Relaxed structures from a DFT study of an O vacancy near the interface of orthorhombic Hf0.5Zr0.5O2(100) on amorphous Al2O3

They can include metastable forms and reference structures, such as a clean host or a free molecule. Learned potentials proposed many of the starting structures, and made any amorphous part.

A periodic cell (Al54Hf25O180Zr25), relaxed in HSE06:
284
Lattice="11.3069 0 0 0.0483 11.343 0 0 0 24.4208" pbc="T T T"
O 6.209 1.599 0.102
O 7.111 3.97 0.068
O 3.617 8.176 0.115
O 7.533 8.677 0.102
O 4.484 10.774 0.093
O 1.388 3.397 0.176
O 4.701 4.496 0.231
O 8.631 6.108 0.171
O 10.074 10.075 0.386
O 8.961 2.187 0.474
O 11.137 6.463 0.515
O 1.811 10.995 0.51
Zr 6.409 11.115 0.951
Zr 1.914 1.641 1.138
Zr 4.147 6.386 1.055
Zr 8.869 4.256 1.153
Zr 11.101 8.318 1.228
Hf 1.077 5.07 1.421
Hf 9.866 0.622 1.548
Hf 5.54 3.047 1.466
Hf 7.555 7.217 1.503
Hf 3.247 9.735 1.461
O 3.779 1.833 1.803
O 8.155 10.964 1.956
O 10.649 4.052 2.074
O 1.536 8.617 2.071
O 5.928 6.193 2.237
O 9.451 7.93 2.417
O 0.413 1.15 2.485
O 2.798 5.653 2.522
O 5.085 10.224 2.462
O 7.307 3.421 2.566
O 6.053 1.226 2.707
O 3.855 8.011 2.732
O 1.624 3.412 2.791
O 8.367 5.677 2.795
O 10.552 10.302 2.867
O 0.382 6.421 3.093
O 7.102 8.559 3.094
O 2.647 10.962 3.106
O 9.396 1.787 3.199
O 4.882 3.962 3.213
Zr 4.347 0.643 3.724
Zr 8.796 9.662 3.706
Zr 11.148 2.898 3.778
Zr 2.114 7.436 3.787
Zr 6.592 5.137 3.862
Hf 7.561 1.852 4.076
Hf 3.075 4.093 4.115
Hf 9.888 6.375 4.076
Hf 5.332 8.657 4.084
Hf 0.804 10.903 4.096
O 3.195 2.034 4.626
O 0.962 8.87 4.649
O 7.739 11.128 4.622
O 10.022 4.349 4.664
O 5.46 6.626 4.705
O 0.157 1.291 5.118
O 2.42 5.837 5.123
O 9.226 8.11 5.083
O 4.699 10.398 5.107
O 6.944 3.545 5.182
O 5.818 1.304 5.372
O 1.324 3.555 5.411
O 8.107 5.837 5.378
O 3.567 8.13 5.378
O 10.392 10.376 5.438
O 8.857 2.044 5.816
O 4.357 4.313 5.836
O 11.14 6.585 5.806
O 6.64 8.87 5.789
O 2.104 11.104 5.819
Zr 1.957 1.793 6.403
Zr 8.752 4.092 6.41
Zr 4.236 6.373 6.407
Zr 11.016 8.639 6.402
Zr 6.519 10.907 6.386
Hf 9.985 0.623 6.719
Hf 5.5 2.884 6.743
Hf 0.969 5.153 6.725
Hf 7.77 7.43 6.711
Hf 3.263 9.707 6.736
O 3.785 1.739 7.295
O 10.583 4.005 7.303
O 6.085 6.278 7.256
O 1.539 8.602 7.302
O 8.325 10.836 7.297
O 0.459 1.127 7.724
O 2.739 5.678 7.708
O 7.268 3.424 7.753
O 9.535 7.96 7.756
O 5.054 10.219 7.775
O 6.146 1.167 8.032
O 8.455 5.684 7.988
O 3.904 7.967 7.997
O 10.654 10.215 8.032
O 1.612 3.406 8.055
O 7.182 8.533 8.44
O 9.411 1.781 8.474
O 4.911 3.998 8.486
O 0.392 6.308 8.453
O 2.693 10.831 8.481
Zr 4.396 0.593 9.039
Zr 11.111 2.874 9.044
Zr 6.64 5.161 9.011
Zr 2.133 7.395 9.007
Zr 8.86 9.718 9.075
Hf 0.836 10.824 9.298
Hf 7.617 1.844 9.418
Hf 3.108 4.016 9.361
Hf 9.893 6.394 9.354
Hf 5.401 8.589 9.395
O 5.398 6.545 9.83
O 3.21 1.986 9.934
O 0.956 8.821 9.932
O 7.709 11.156 9.937
O 10.075 4.37 9.993
O 2.465 5.746 10.242
O 0.206 1.206 10.289
O 7.05 3.594 10.337
O 9.311 8.12 10.413
O 8.081 5.885 10.548
O 4.746 10.349 10.463
O 10.322 10.438 10.634
O 5.742 1.362 10.718
O 1.317 3.502 10.719
O 3.553 8.074 10.653
O 6.772 8.877 11.008
O 8.903 2.02 11.16
O 4.373 4.239 11.232
O 11.137 6.618 11.187
O 2.132 10.956 11.175
Zr 1.875 1.582 11.515
Zr 4.124 6.293 11.619
Zr 8.634 4.155 11.652
Zr 11.073 8.757 11.654
Zr 6.506 10.87 11.705
Hf 0.825 5.071 11.904
Hf 7.868 7.418 11.954
Hf 3.431 9.582 12.072
Hf 10.016 0.61 12.179
Hf 5.315 2.727 12.226
O 5.923 6.767 12.365
O 10.466 4.132 12.65
O 2.392 5.954 12.738
O 8.444 10.696 12.715
O 3.403 1.983 12.764
O 1.499 8.53 12.817
O 0.396 1.653 12.924
O 7.1 3.357 12.966
O 8.323 5.702 13.107
O 9.649 8.094 13.124
O 11.141 10.36 13.105
O 6.066 0.869 13.221
O 3.869 7.776 13.408
O 7.332 8.302 13.793
O 9.442 1.971 13.902
Al 10.974 2.989 13.941
O 1.372 3.897 13.903
Al 5.637 7.697 13.935
O 2.926 10.417 13.903
Al 2.134 7.187 14.046
Al 8.654 9.512 14.074
Al 2.874 2.894 14.194
O 4.408 3.772 14.162
Al 1.228 9.905 14.183
Al 7.922 2.694 14.357
O 0.315 6.387 14.473
Al 10.166 7.355 14.725
Al 7.7 5.69 14.752
O 5.939 6.042 14.822
Al 6.367 0.289 14.851
Al 4.172 9.922 15.099
Al 4.468 5.14 15.225
O 1.631 8.428 15.303
O 7.766 10.53 15.278
O 8.113 4.101 15.422
Al 0.969 4.978 15.402
O 2.773 5.827 15.353
O 10.038 9.048 15.387
O 6.999 1.774 15.483
O 5.267 8.507 15.5
O 2.291 2.111 15.553
O 10.816 3.869 15.59
O 0.794 10.962 15.633
O 8.905 6.603 15.722
O 5.041 11.314 15.848
Al 1.632 0.908 16.526
O 3.225 9.93 16.603
Al 11.014 9.96 16.574
Al 9.386 3.95 16.673
O 4.435 4.878 16.975
Al 6.118 8.141 17.025
Al 2.197 8.623 16.981
Al 8.206 10.288 16.967
Al 7.33 1.973 17.177
O 1.17 5.241 17.224
O 9.08 2.298 17.3
O 7.854 8.613 17.336
O 6.643 6.448 17.443
O 9.808 10.879 17.434
Al 2.921 5.659 17.5
Al 4.328 11.017 17.533
Al 8.556 6.866 17.669
O 7.29 0.283 17.754
O 0.44 1.355 17.775
O 3.099 7.376 17.791
O 0.699 9.161 17.811
O 2.782 0.668 17.863
O 6.451 3.217 17.87
Al 5.938 4.846 17.921
O 5.354 9.423 17.946
O 9.001 5.068 17.982
Al 10.081 1.154 18.263
O 10.321 7.148 18.265
Al 0.21 5.856 18.595
O 5.054 0.312 19.026
Al 1.627 1.089 19.184
O 3.101 5.345 19.319
Al 11.337 8.336 19.309
Al 6.883 0.117 19.466
O 1.21 7.006 19.484
Al 5.006 9.215 19.631
O 5.853 4.926 19.685
O 7.982 6.795 19.727
O 10.197 2.13 19.791
O 1.672 2.846 19.755
O 10.853 4.743 19.782
Al 3.054 7.243 19.775
O 4.996 7.476 19.879
O 3.226 9.201 19.853
O 8.801 0.192 19.97
Al 9.043 5.141 19.962
O 0.521 11.181 19.99
O 9.822 8.902 20.145
O 8.114 3.709 20.32
Al 3.049 3.881 20.26
Al 6.308 6.448 20.35
O 6.818 1.631 20.373
O 4.445 2.833 20.358
Al 0.083 3.212 20.423
O 6.417 10.032 20.369
O 2.745 0.542 20.516
Al 4.421 1.08 20.464
Al 6.273 3.376 20.504
Al 8.601 1.989 20.639
Al 10.245 10.587 20.667
Al 2.05 10.236 20.754
O 0.816 8.939 20.976
Al 8.904 7.693 21.154
O 9.321 5.992 21.574
O 3.032 7.174 21.81
O 2.506 4.298 21.947
O 4.984 0.299 21.977
O 7.739 8.707 22.039
O 0.213 2.768 22.131
O 6.415 6.253 22.087
Al 6.305 10.306 22.121
O 6.243 3.519 22.308
O 8.74 2.064 22.405
O 0.466 6.358 22.45
Al 0.266 8.114 22.416
O 2.777 10.093 22.423
O 10.276 10.567 22.417
O 5.292 8.892 22.556
Al 2.124 5.906 22.654
Al 3.591 8.553 22.809
Al 1.785 2.985 22.928
O 9.863 7.986 22.902
Al 3.624 0.137 23.119
Al 6.59 7.782 23.114
Al 10.059 6.002 23.301
O 2.724 1.604 23.395
Al 7.314 2.498 23.423
Al 10.183 2.474 23.423
Al 6.058 4.983 23.419
Al 8.836 9.579 23.412
O 7.417 10.867 23.398
O 10.035 4.227 23.786
O 0.804 8.943 23.836
Al 0.232 10.679 23.825
O 11.129 1.096 24.236
O 5.923 6.688 24.34
O 2.424 5.831 24.38

A periodic cell (Al54Hf25O180Zr25, charge -1, net moment 1 μB), relaxed in HSE06:
284
Lattice="11.3069 0 0 0.0483 11.343 0 0 0 24.4208" pbc="T T T"
O 6.201 1.602 0.097
O 7.109 3.971 0.064
O 3.615 8.172 0.121
O 7.545 8.659 0.097
O 4.477 10.777 0.095
O 1.378 3.392 0.166
O 4.697 4.496 0.229
O 8.631 6.1 0.175
O 10.076 10.063 0.393
O 8.957 2.185 0.479
O 11.136 6.453 0.511
O 1.806 10.992 0.509
Zr 6.404 11.123 0.954
Zr 1.909 1.64 1.135
Zr 4.146 6.387 1.059
Zr 8.866 4.252 1.157
Zr 11.102 8.303 1.234
Hf 1.078 5.066 1.42
Hf 5.536 3.051 1.467
Hf 7.556 7.215 1.508
Hf 3.245 9.736 1.464
Hf 9.863 0.619 1.551
O 3.775 1.84 1.793
O 8.15 10.964 1.951
O 10.649 4.053 2.069
O 1.534 8.621 2.073
O 5.925 6.195 2.236
O 9.448 7.931 2.42
O 0.412 1.153 2.482
O 2.794 5.657 2.523
O 5.085 10.227 2.46
O 7.303 3.425 2.563
O 6.048 1.232 2.702
O 3.852 8.016 2.736
O 1.622 3.417 2.788
O 8.363 5.678 2.799
O 10.543 10.31 2.873
O 0.377 6.433 3.083
O 7.099 8.56 3.093
O 2.645 10.97 3.1
O 9.392 1.793 3.194
O 4.877 3.968 3.209
Zr 4.343 0.649 3.728
Zr 8.791 9.666 3.714
Zr 11.144 2.904 3.781
Zr 2.11 7.444 3.793
Zr 6.587 5.144 3.869
Hf 7.559 1.859 4.077
Hf 3.072 4.101 4.119
Hf 9.885 6.382 4.083
Hf 5.331 8.663 4.09
Hf 0.801 10.911 4.099
O 3.191 2.043 4.617
O 0.959 8.878 4.648
O 7.735 11.136 4.616
O 10.017 4.356 4.656
O 5.456 6.633 4.704
O 0.151 1.299 5.111
O 2.415 5.845 5.124
O 9.222 8.119 5.087
O 4.696 10.406 5.101
O 6.939 3.553 5.177
O 5.814 1.314 5.364
O 1.323 3.563 5.409
O 8.103 5.848 5.383
O 3.565 8.138 5.38
O 10.392 10.383 5.44
O 8.85 2.053 5.808
O 4.356 4.325 5.83
O 11.139 6.593 5.8
O 6.638 8.878 5.789
O 2.103 11.114 5.808
Zr 1.954 1.802 6.41
Zr 8.743 4.101 6.419
Zr 4.232 6.384 6.416
Zr 11.009 8.649 6.412
Zr 6.513 10.921 6.392
Hf 9.976 0.634 6.722
Hf 5.496 2.892 6.747
Hf 0.965 5.161 6.733
Hf 7.767 7.443 6.727
Hf 3.257 9.72 6.742
O 3.783 1.749 7.284
O 10.576 4.016 7.291
O 6.079 6.295 7.26
O 1.533 8.613 7.298
O 8.32 10.844 7.29
O 0.451 1.14 7.707
O 7.259 3.443 7.747
O 2.736 5.691 7.711
O 9.535 7.967 7.759
O 5.05 10.231 7.76
O 6.15 1.173 8.02
O 8.446 5.698 7.993
O 3.896 7.98 8
O 10.648 10.231 8.033
O 1.601 3.421 8.053
O 0.382 6.321 8.446
O 9.399 1.792 8.465
O 4.902 4.007 8.478
O 7.181 8.551 8.454
O 2.681 10.846 8.465
Zr 4.403 0.601 9.05
Zr 11.101 2.884 9.046
Zr 6.635 5.162 9.019
Zr 2.127 7.406 9.016
Zr 8.852 9.752 9.096
Hf 0.835 10.837 9.298
Hf 7.61 1.825 9.447
Hf 3.104 4.023 9.376
Hf 9.887 6.416 9.362
Hf 5.395 8.598 9.403
O 5.391 6.548 9.831
O 3.185 1.989 9.913
O 0.948 8.829 9.928
O 10.071 4.388 9.976
O 7.723 11.163 9.954
O 2.433 5.758 10.247
O 0.215 1.226 10.26
O 7.043 3.599 10.34
O 9.294 8.144 10.426
O 4.69 10.334 10.418
O 8.078 5.896 10.553
O 10.333 10.456 10.641
O 5.71 1.387 10.683
O 1.309 3.514 10.722
O 3.542 8.07 10.657
O 6.715 8.861 11.052
O 8.914 2.037 11.155
O 4.344 4.266 11.205
O 11.131 6.633 11.18
O 2.112 10.963 11.169
Zr 1.858 1.593 11.515
Zr 4.13 6.302 11.624
Zr 8.64 4.166 11.655
Zr 11.074 8.779 11.666
Zr 6.415 10.838 11.794
Hf 0.836 5.096 11.897
Hf 7.87 7.422 11.967
Hf 3.428 9.612 12.054
Hf 9.98 0.604 12.21
Hf 5.332 2.735 12.199
O 5.93 6.749 12.383
O 10.481 4.15 12.633
O 3.392 2.017 12.733
O 2.401 5.957 12.751
O 1.502 8.529 12.817
O 8.486 10.698 12.77
O 0.383 1.66 12.926
O 7.104 3.427 12.95
O 8.362 5.718 13.108
O 9.667 8.104 13.131
O 11.167 10.373 13.108
O 6.055 1.038 13.218
O 3.88 7.785 13.411
O 7.37 8.231 13.847
O 9.422 2.006 13.883
Al 10.964 3.006 13.926
O 1.374 3.895 13.916
O 2.928 10.434 13.895
Al 2.146 7.199 14.045
Al 5.647 7.695 13.952
O 4.404 3.796 14.149
Al 8.646 9.5 14.105
Al 2.886 2.901 14.182
Al 1.245 9.909 14.184
Al 7.875 2.687 14.336
O 0.324 6.388 14.469
Al 7.703 5.702 14.738
Al 10.174 7.348 14.725
Al 6.373 0.224 14.763
O 5.945 6.038 14.832
Al 4.244 9.95 15.045
Al 4.473 5.143 15.224
O 1.627 8.43 15.304
O 7.8 10.513 15.318
O 8.076 4.1 15.407
Al 0.97 4.98 15.398
O 2.779 5.834 15.371
O 10.052 9.03 15.411
O 7.027 1.71 15.466
O 2.343 2.094 15.545
O 5.275 8.485 15.52
O 10.803 3.887 15.577
O 0.804 10.958 15.644
O 8.927 6.576 15.734
O 5.085 11.33 15.866
Al 1.682 0.889 16.509
Al 9.361 3.972 16.639
O 3.259 9.93 16.559
Al 11.036 9.943 16.582
O 4.446 4.873 16.976
Al 6.139 8.135 17.026
Al 2.23 8.633 16.965
Al 8.23 10.285 16.995
Al 7.332 1.944 17.15
O 9.089 2.308 17.249
O 1.173 5.226 17.225
O 6.657 6.443 17.449
O 7.876 8.605 17.361
Al 2.926 5.656 17.484
O 9.844 10.883 17.463
Al 4.36 11.004 17.513
Al 8.566 6.857 17.669
O 7.34 0.281 17.799
O 0.49 1.38 17.75
O 3.094 7.372 17.798
O 0.726 9.147 17.818
O 2.801 0.635 17.867
O 6.469 3.2 17.851
Al 5.957 4.83 17.907
O 8.989 5.056 17.985
O 5.365 9.408 17.952
Al 10.129 1.202 18.166
O 10.331 7.128 18.273
Al 0.218 5.832 18.601
O 5.068 0.298 19.022
Al 1.647 1.067 19.179
O 3.101 5.329 19.311
Al 0.046 8.319 19.312
Al 6.89 0.094 19.496
O 1.211 6.978 19.502
Al 4.997 9.199 19.629
O 5.869 4.913 19.674
O 7.985 6.784 19.733
O 10.172 2.068 19.755
O 1.664 2.821 19.761
O 10.846 4.702 19.77
Al 3.053 7.226 19.77
O 4.991 7.459 19.881
O 3.222 9.183 19.856
Al 9.038 5.119 19.957
O 0.529 11.172 19.993
O 8.731 0.134 20.11
O 9.837 8.885 20.147
O 8.121 3.679 20.323
Al 3.036 3.867 20.255
Al 6.31 6.438 20.343
O 6.787 1.625 20.384
O 4.438 2.829 20.354
Al 0.059 3.162 20.402
O 6.392 10.009 20.383
O 2.762 0.527 20.516
Al 4.441 1.072 20.459
Al 6.272 3.368 20.502
Al 8.581 1.944 20.646
Al 10.24 10.578 20.673
Al 2.054 10.226 20.755
O 0.828 8.924 20.98
Al 8.909 7.68 21.15
O 9.328 5.976 21.569
O 3.04 7.159 21.818
O 2.493 4.285 21.944
O 4.988 0.295 21.984
O 7.746 8.698 22.038
O 0.191 2.743 22.117
O 6.418 6.247 22.083
Al 6.306 10.298 22.129
O 6.233 3.522 22.305
O 8.729 2.059 22.411
Al 0.268 8.108 22.419
O 2.78 10.082 22.425
O 10.297 10.544 22.425
O 0.468 6.35 22.451
O 5.297 8.883 22.573
Al 2.124 5.895 22.655
Al 3.594 8.542 22.812
Al 1.765 2.971 22.916
O 9.864 7.971 22.903
Al 3.621 0.133 23.114
Al 6.598 7.773 23.113
Al 10.06 5.993 23.299
O 2.71 1.595 23.387
Al 7.302 2.502 23.418
Al 10.171 2.465 23.426
Al 6.053 4.984 23.419
Al 8.841 9.567 23.414
O 7.416 10.855 23.409
O 10.033 4.219 23.784
O 0.807 8.928 23.845
Al 0.235 10.667 23.833
O 11.12 1.089 24.237
O 5.921 6.683 24.337
O 2.424 5.825 24.381

A periodic cell (Al54Hf25O180Zr25, charge -2), relaxed in HSE06:
284
Lattice="11.3069 0 0 0.0483 11.343 0 0 0 24.4208" pbc="T T T"
O 7.11 3.964 0.05
O 6.199 1.602 0.091
O 3.614 8.167 0.127
O 7.556 8.643 0.096
O 4.474 10.775 0.097
O 1.375 3.384 0.161
O 4.697 4.493 0.225
O 8.632 6.092 0.179
O 10.078 10.05 0.399
O 8.97 2.184 0.494
O 11.137 6.444 0.509
O 1.807 10.986 0.503
Zr 6.401 11.128 0.956
Zr 1.909 1.635 1.132
Zr 4.147 6.384 1.061
Zr 8.862 4.245 1.159
Zr 11.104 8.288 1.239
Hf 1.08 5.062 1.421
Hf 5.536 3.054 1.466
Hf 7.558 7.212 1.512
Hf 3.248 9.736 1.468
Hf 9.864 0.616 1.552
O 3.774 1.846 1.785
O 8.146 10.965 1.948
O 10.648 4.06 2.067
O 1.534 8.63 2.074
O 5.922 6.199 2.235
O 9.445 7.932 2.424
O 0.411 1.158 2.477
O 2.792 5.664 2.524
O 5.085 10.233 2.461
O 7.3 3.43 2.558
O 6.046 1.239 2.7
O 3.851 8.024 2.74
O 1.62 3.424 2.788
O 8.359 5.68 2.804
O 10.537 10.318 2.881
O 0.373 6.449 3.075
O 7.096 8.563 3.092
O 2.644 10.983 3.091
O 9.391 1.797 3.194
O 4.874 3.975 3.203
Zr 4.341 0.661 3.731
Zr 8.786 9.674 3.72
Zr 11.14 2.915 3.784
Zr 2.107 7.457 3.798
Zr 6.581 5.156 3.876
Hf 7.559 1.871 4.08
Hf 3.071 4.114 4.123
Hf 9.882 6.395 4.087
Hf 5.33 8.676 4.096
Hf 0.799 10.923 4.101
O 3.191 2.057 4.611
O 10.015 4.369 4.65
O 0.957 8.892 4.645
O 7.733 11.149 4.612
O 5.453 6.646 4.702
O 0.148 1.313 5.103
O 2.412 5.86 5.124
O 9.219 8.133 5.09
O 4.693 10.423 5.098
O 6.937 3.566 5.173
O 5.815 1.33 5.366
O 1.323 3.578 5.409
O 8.101 5.864 5.386
O 3.565 8.154 5.38
O 10.391 10.398 5.442
O 8.847 2.071 5.803
O 4.36 4.345 5.824
O 11.139 6.61 5.793
O 6.638 8.895 5.788
O 2.104 11.132 5.797
Zr 1.952 1.817 6.415
Zr 8.736 4.119 6.426
Zr 4.231 6.405 6.424
Zr 11.005 8.667 6.42
Zr 6.51 10.941 6.401
Hf 9.971 0.652 6.724
Hf 0.963 5.18 6.738
Hf 7.766 7.463 6.739
Hf 3.256 9.742 6.748
Hf 5.492 2.911 6.756
O 3.78 1.775 7.276
O 10.57 4.039 7.278
O 6.077 6.318 7.26
O 1.531 8.632 7.292
O 8.316 10.865 7.287
O 0.443 1.165 7.693
O 7.252 3.474 7.744
O 2.735 5.713 7.711
O 9.537 7.985 7.759
O 5.049 10.257 7.753
O 6.147 1.199 8.028
O 8.44 5.724 7.997
O 3.896 8.006 7.998
O 10.645 10.255 8.031
O 1.59 3.45 8.055
O 0.378 6.346 8.44
O 2.67 10.877 8.447
O 9.387 1.816 8.457
O 4.892 4.035 8.473
O 7.182 8.58 8.457
Zr 11.087 2.911 9.048
Zr 6.631 5.18 9.03
Zr 2.125 7.435 9.021
Zr 4.402 0.627 9.068
Zr 8.851 9.788 9.114
Hf 0.831 10.87 9.302
Hf 3.094 4.053 9.382
Hf 9.887 6.44 9.369
Hf 5.398 8.637 9.412
Hf 7.61 1.826 9.477
O 5.401 6.583 9.829
O 3.173 2.022 9.906
O 0.949 8.854 9.927
O 10.06 4.415 9.959
O 7.732 11.185 9.964
O 0.225 1.269 10.235
O 7.012 3.61 10.348
O 2.421 5.793 10.251
O 9.286 8.171 10.429
O 4.644 10.357 10.382
O 8.073 5.915 10.557
O 3.541 8.093 10.644
O 10.341 10.486 10.638
O 5.684 1.391 10.71
O 1.308 3.551 10.732
O 8.913 2.071 11.145
O 6.688 8.896 11.078
O 4.336 4.313 11.185
O 11.129 6.652 11.176
O 2.087 11.008 11.15
Zr 1.839 1.631 11.526
Zr 4.139 6.348 11.623
Zr 8.641 4.198 11.671
Zr 11.074 8.805 11.679
Hf 0.845 5.13 11.913
Zr 6.329 10.835 11.906
Hf 7.871 7.455 11.971
Hf 3.418 9.667 12.012
Hf 9.933 0.606 12.239
Hf 5.349 2.805 12.166
O 5.952 6.732 12.389
O 10.491 4.168 12.616
O 3.415 2.017 12.716
O 2.429 5.957 12.766
O 1.483 8.514 12.83
O 8.505 10.672 12.793
O 0.351 1.665 12.932
O 7.062 3.65 12.938
O 8.447 5.78 13.113
O 9.667 8.124 13.128
O 11.18 10.387 13.11
O 6.37 1.3 13.239
O 3.909 7.802 13.391
O 9.342 2.033 13.815
O 7.359 8.248 13.84
Al 10.91 3.007 13.909
O 1.378 3.874 13.925
O 2.931 10.44 13.885
Al 2.167 7.209 14.045
Al 5.66 7.663 13.974
O 4.404 3.784 14.144
Al 8.651 9.491 14.132
Al 7.682 2.56 14.212
Al 2.893 2.876 14.182
Al 1.258 9.898 14.186
O 0.322 6.365 14.448
Al 6.401 0.154 14.722
Al 7.697 5.611 14.694
Al 10.147 7.298 14.694
O 5.952 6.014 14.829
Al 4.323 10.016 14.999
Al 4.479 5.125 15.221
O 1.642 8.414 15.307
O 8.02 4.011 15.359
Al 0.958 4.96 15.384
O 2.792 5.83 15.379
O 10.074 8.966 15.424
O 7.877 10.501 15.369
O 7.037 1.639 15.521
O 2.374 2.044 15.539
O 5.279 8.47 15.523
O 10.775 3.878 15.554
O 8.905 6.516 15.717
O 0.802 10.929 15.655
O 5.077 0.022 15.92
Al 1.71 0.846 16.51
O 3.284 9.941 16.525
Al 9.306 3.937 16.586
Al 11.046 9.893 16.586
Al 2.269 8.636 16.949
O 4.454 4.843 16.972
Al 6.145 8.12 17.021
Al 8.252 10.262 17.037
Al 7.335 1.909 17.172
O 1.177 5.199 17.21
O 9.094 2.289 17.253
O 7.886 8.574 17.372
Al 2.931 5.643 17.459
O 6.647 6.423 17.454
O 9.878 10.845 17.501
Al 4.38 10.993 17.511
Al 8.564 6.82 17.632
O 0.514 1.371 17.745
O 3.1 7.358 17.797
O 0.753 9.114 17.822
O 7.38 0.255 17.859
O 2.811 0.607 17.889
O 6.476 3.164 17.907
Al 5.966 4.802 17.904
O 8.961 5.022 17.959
O 5.37 9.383 17.957
Al 10.152 1.192 18.135
O 10.329 7.092 18.264
Al 0.219 5.8 18.585
O 5.072 0.26 19.045
Al 1.652 1.045 19.184
O 3.102 5.308 19.297
Al 0.053 8.287 19.303
Al 6.894 0.063 19.532
O 1.209 6.941 19.502
Al 4.992 9.184 19.628
O 10.834 4.666 19.746
O 5.865 4.901 19.673
O 7.983 6.758 19.738
O 10.167 2.015 19.753
O 1.658 2.799 19.769
Al 3.054 7.205 19.755
Al 9.03 5.096 19.937
O 4.983 7.444 19.891
O 3.218 9.164 19.855
O 0.535 11.148 20.001
O 9.847 8.857 20.145
O 8.707 0.091 20.194
Al 3.033 3.85 20.247
O 4.432 2.809 20.343
O 8.127 3.649 20.322
Al 6.307 6.424 20.338
O 6.779 1.602 20.409
Al 0.043 3.13 20.391
O 6.383 9.975 20.403
O 2.761 0.511 20.533
Al 4.441 1.054 20.464
Al 6.272 3.347 20.474
Al 8.578 1.91 20.657
Al 10.242 10.552 20.677
Al 2.052 10.204 20.754
O 0.834 8.895 20.979
Al 8.91 7.654 21.141
O 9.336 5.952 21.561
O 3.045 7.141 21.825
O 2.493 4.27 21.941
O 4.985 0.283 21.995
O 7.758 8.678 22.041
O 0.178 2.731 22.114
O 6.42 6.239 22.081
Al 6.3 10.286 22.141
O 6.219 3.521 22.288
O 8.72 2.052 22.423
Al 0.27 8.091 22.422
O 2.781 10.061 22.427
O 10.31 10.514 22.431
O 0.472 6.333 22.454
O 5.301 8.87 22.591
Al 2.128 5.878 22.654
Al 3.597 8.524 22.815
Al 1.754 2.958 22.908
O 9.869 7.947 22.907
Al 3.61 0.119 23.113
Al 6.606 7.759 23.113
Al 10.06 5.98 23.293
O 2.701 1.585 23.383
Al 7.278 2.503 23.394
Al 10.164 2.458 23.433
Al 6.048 4.979 23.409
Al 8.846 9.548 23.414
O 7.415 10.839 23.418
O 10.031 4.211 23.784
O 0.809 8.912 23.85
Al 0.235 10.651 23.837
O 11.116 1.075 24.233
O 5.921 6.674 24.335
O 2.427 5.816 24.381
